Relaxed structures: P-3m1 HfS2(0001) on C2/m AlNbO4(001)

4 cells of HfS2(0001) on 2 of AlNbO4(001), with [11-20] along [010]; the film is strained by +3.4% and −3.7% in the plane and +0.6% along its normal. The learned potential PET-MAD placed the film on the substrate, for up to three pairs of terminations. DFT then relaxed up to 6 Å on each side of the interface, with the rest of the substrate held and the rest of the film rigid, and the same atoms of each slab alone.

The strained slab of P-3m1 HfS2(0001) alone (16 Hf and 32 S atoms), relaxed in r2SCAN+rVV10:
48
Lattice="3.7549 0 0 0 12.1071 0 0 0 33.6" pbc="T T F"
S 1.926 1.548 6.512
S 0.049 4.574 6.513
S 1.925 7.602 6.512
S 0.049 10.628 6.513
Hf 0.047 0.571 7.952
Hf 1.925 3.598 7.953
Hf 0.049 6.625 7.951
Hf 1.924 9.652 7.954
S 0.049 2.63 9.388
S 1.927 5.658 9.387
S 0.048 8.684 9.389
S 1.926 11.711 9.388
S 1.931 1.728 12.397
S 0.054 4.755 12.397
S 1.931 7.782 12.397
S 0.054 10.808 12.397
Hf 0.057 0.756 13.836
Hf 1.934 3.783 13.836
Hf 0.057 6.81 13.836
Hf 1.934 9.837 13.836
S 0.055 2.808 15.276
S 1.933 5.835 15.276
S 0.055 8.862 15.276
S 1.933 11.889 15.276
S 1.931 1.728 18.317
S 0.054 4.755 18.317
S 1.931 7.782 18.317
S 0.054 10.808 18.317
Hf 0.057 0.756 19.757
Hf 1.934 3.783 19.757
Hf 0.057 6.81 19.757
Hf 1.934 9.837 19.757
S 0.055 2.808 21.196
S 1.933 5.835 21.196
S 0.055 8.862 21.196
S 1.933 11.889 21.196
S 1.929 1.855 24.213
S 0.052 4.881 24.213
S 1.929 7.908 24.213
S 0.052 10.935 24.213
Hf 0.053 0.881 25.651
Hf 1.931 3.907 25.651
Hf 0.053 6.934 25.651
Hf 1.931 9.961 25.651
S 0.056 2.94 27.088
S 1.933 5.967 27.088
S 0.056 8.994 27.088
S 1.933 12.021 27.088
